Relaxed structures: Pbcn Mo2C(010) on R-3c IrF3(01-12)

1 cell of Mo2C(010) on 1 of IrF3(01-12), with [100] along [2-1-10]; the film is strained by +3.5% and +2.6% in the plane and −3.1% along its normal. The learned potential PET-MAD placed the film on the substrate, for up to three pairs of terminations. DFT then relaxed up to 6 Å on each side of the interface, with the rest of the substrate held and the rest of the film rigid, and the same atoms of each slab alone.

The interface (8 C, 36 F, 12 Ir and 16 Mo atoms), relaxed in r2SCAN+rVV10:
72
Lattice="4.8882 0 0 0 5.3411 0 0 0 46.08" pbc="T T F"
F 3.962 2.572 6.609
F 0.706 0.537 7.599
F 1.525 3.2 7.622
Ir 4.795 2.254 8.299
Ir 2.336 4.909 8.295
F 3.151 1.306 8.928
F 4.015 3.982 8.931
F 0.826 1.972 10.112
F 1.572 4.66 10.111
F 4.098 0.012 11.271
F 3.241 2.683 11.275
Ir 0 1.739 11.918
Ir 2.449 4.412 11.914
F 1.655 0.795 12.56
F 0.789 3.466 12.56
F 4.023 1.518 13.721
F 3.309 4.189 13.721
F 1.655 2.24 14.882
F 0.789 4.911 14.882
Ir 0 1.301 15.518
Ir 2.444 3.972 15.518
F 3.234 0.362 16.154
F 4.099 3.032 16.154
F 0.865 1.084 17.315
F 1.579 3.755 17.315
F 3.234 1.807 18.476
F 4.099 4.477 18.476
Ir 0 0.867 19.112
Ir 2.444 3.538 19.112
F 0.789 2.599 19.748
F 1.655 5.269 19.748
F 4.023 0.651 20.909
F 3.309 3.321 20.909
F 1.655 1.373 22.07
F 0.789 4.044 22.07
Ir 0.002 0.43 22.722
Ir 2.445 3.102 22.705
F 4.072 2.142 23.387
F 3.249 4.817 23.372
F 0.763 0.213 24.526
F 1.589 2.909 24.502
F 3.155 0.689 25.813
F 4.054 3.415 25.819
Ir 2.365 2.463 26.285
Ir 4.749 5.108 26.621
F 1.657 4.238 26.907
F 0.692 1.563 27.007
F 2.946 1.967 28.119
Mo 4.355 4.819 29.053
C 0.448 3.155 29.313
Mo 1.401 1.329 29.432
C 2.986 0.402 30.522
Mo 1.691 4.08 30.707
Mo 4.143 2.163 30.755
Mo 1.691 1.395 32.083
Mo 4.157 4.898 32.119
C 2.926 3.154 32.162
C 0.497 0.493 33.609
Mo 4.175 2.247 33.591
Mo 1.715 4.09 33.599
Mo 1.728 1.421 35.076
C 0.5 3.16 35.067
Mo 4.162 4.898 35.073
C 2.944 0.486 36.518
Mo 4.178 2.234 36.562
Mo 1.709 4.08 36.566
Mo 1.716 1.428 37.949
Mo 4.178 4.879 37.943
C 2.944 3.156 38.075
Mo 4.44 2.246 39.284
Mo 1.442 4.063 39.284
C 0.499 0.486 39.455

The slab of R-3c IrF3(01-12) alone (36 F and 12 Ir atoms), relaxed in r2SCAN+rVV10:
48
Lattice="4.8882 0 0 0 5.3411 0 0 0 34.56" pbc="T T F"
F 3.962 2.572 6.569
F 0.706 0.537 7.559
F 1.525 3.2 7.581
Ir 4.795 2.254 8.258
Ir 2.336 4.909 8.255
F 3.151 1.306 8.887
F 4.015 3.982 8.89
F 0.826 1.972 10.072
F 1.572 4.66 10.071
F 4.098 0.012 11.23
F 3.241 2.683 11.234
Ir 0 1.739 11.878
Ir 2.449 4.412 11.873
F 1.655 0.795 12.52
F 0.789 3.466 12.52
F 4.023 1.518 13.681
F 3.309 4.189 13.681
F 1.655 2.24 14.842
F 0.789 4.911 14.842
Ir 0 1.301 15.478
Ir 2.444 3.972 15.478
F 3.234 0.362 16.114
F 4.099 3.032 16.114
F 0.865 1.084 17.275
F 1.579 3.755 17.275
F 3.234 1.807 18.436
F 4.099 4.477 18.436
Ir 0 0.867 19.072
Ir 2.444 3.538 19.072
F 0.789 2.599 19.708
F 1.655 5.269 19.708
F 4.023 0.651 20.869
F 3.309 3.321 20.869
F 1.655 1.373 22.03
F 0.789 4.044 22.03
Ir 4.882 0.429 22.672
Ir 2.44 3.103 22.669
F 4.096 2.162 23.301
F 3.227 4.838 23.3
F 0.876 0.192 24.459
F 1.599 2.888 24.462
F 3.349 0.913 25.622
F 4.169 3.6 25.607
Ir 2.548 2.627 26.275
Ir 0.113 5.307 26.281
F 0.953 1.643 26.965
F 1.724 4.326 26.968
F 3.398 2.307 27.959

The strained slab of Pbcn Mo2C(010) alone (8 C and 16 Mo atoms), relaxed in r2SCAN+rVV10:
24
Lattice="4.8882 0 0 0 5.3411 0 0 0 24" pbc="T T F"
C 0.236 3.023 6.822
Mo 1.143 1.254 6.997
Mo 4.218 4.793 6.996
C 2.68 0.353 8.193
Mo 3.913 2.077 8.364
Mo 1.449 3.969 8.363
Mo 1.465 1.275 9.761
C 2.681 3.024 9.807
Mo 3.896 4.772 9.76
Mo 3.912 2.103 11.25
Mo 1.449 3.944 11.25
C 0.237 0.353 11.268
Mo 1.463 1.286 12.729
C 0.235 3.025 12.72
Mo 3.897 4.763 12.726
C 2.679 0.35 14.171
Mo 3.913 2.099 14.215
Mo 1.444 3.945 14.219
Mo 1.451 1.292 15.601
Mo 3.913 4.744 15.596
C 2.679 3.02 15.728
Mo 4.175 2.111 16.937
Mo 1.177 3.927 16.937
C 0.234 0.35 17.108

The interface (8 C, 36 F, 12 Ir and 16 Mo atoms), relaxed in r2SCAN+rVV10:
72
Lattice="4.8882 0 0 0 5.3411 0 0 0 46.08" pbc="T T F"
F 3.962 2.572 6.664
F 0.706 0.537 7.654
F 1.525 3.2 7.676
Ir 2.336 4.909 8.35
Ir 4.795 2.254 8.353
F 3.151 1.306 8.982
F 4.015 3.982 8.985
F 0.826 1.972 10.167
F 1.572 4.66 10.166
F 4.098 0.012 11.325
F 3.241 2.683 11.33
Ir 0 1.739 11.973
Ir 2.449 4.412 11.968
F 1.655 0.795 12.615
F 0.789 3.466 12.615
F 4.023 1.518 13.776
F 3.309 4.189 13.776
F 1.655 2.24 14.937
F 0.789 4.911 14.937
Ir 0 1.301 15.573
Ir 2.444 3.972 15.573
F 3.234 0.362 16.209
F 4.099 3.032 16.209
F 0.865 1.084 17.37
F 1.579 3.755 17.37
F 3.234 1.807 18.531
F 4.099 4.477 18.531
Ir 0 0.867 19.167
Ir 2.444 3.538 19.167
F 0.789 2.599 19.803
F 1.655 5.269 19.803
F 4.023 0.651 20.964
F 3.309 3.321 20.964
F 1.655 1.373 22.125
F 0.789 4.044 22.125
Ir 0.004 0.435 22.772
Ir 2.445 3.109 22.763
F 4.087 2.159 23.428
F 3.247 4.825 23.421
F 0.782 0.244 24.573
F 1.568 2.968 24.572
F 3.166 0.743 25.772
F 4.041 3.444 25.83
Ir 2.373 2.483 26.324
Ir 4.733 5.149 26.619
F 1.642 4.268 26.992
F 0.712 1.577 27.114
F 3.08 1.802 28.11
Mo 3.946 5.17 29.078
C 0.223 3.631 29.215
Mo 1.462 2.11 29.446
C 0.077 0.983 30.472
Mo 1.44 4.616 30.607
Mo 3.77 2.832 30.669
Mo 3.874 0.142 32.131
Mo 1.332 1.905 32.097
C 2.595 3.723 32.134
Mo 1.366 4.648 33.543
C 2.605 1.037 33.557
Mo 3.829 2.802 33.55
C 0.162 3.723 35.047
Mo 3.804 0.117 35.074
Mo 1.411 1.988 35.074
C 0.161 1.055 36.468
Mo 3.791 2.813 36.475
Mo 1.419 4.639 36.477
Mo 3.929 0.126 38.019
Mo 1.281 1.982 38.019
C 2.604 3.726 38.035
Mo 3.879 2.622 39.167
Mo 1.331 4.834 39.166
C 2.61 1.054 39.462

The strained slab of Pbcn Mo2C(010) alone (8 C and 16 Mo atoms), relaxed in r2SCAN+rVV10:
24
Lattice="4.8882 0 0 0 5.3411 0 0 0 24" pbc="T T F"
C 0.09 3.821 6.853
Mo 3.685 0.049 7.117
Mo 1.382 2.252 7.117
C 0.09 1.151 8.238
Mo 3.644 2.894 8.235
Mo 1.423 4.748 8.234
Mo 3.837 0.277 9.83
Mo 1.231 2.024 9.83
C 2.533 3.821 9.783
C 2.534 1.15 11.244
Mo 3.768 2.911 11.228
Mo 1.299 4.731 11.229
C 0.089 3.821 12.735
Mo 3.731 0.215 12.763
Mo 1.338 2.086 12.762
C 0.088 1.153 14.157
Mo 3.719 2.911 14.163
Mo 1.346 4.737 14.165
Mo 3.856 0.224 15.707
Mo 1.209 2.08 15.707
C 2.532 3.824 15.723
Mo 3.806 2.72 16.855
Mo 1.258 4.932 16.855
C 2.538 1.152 17.15
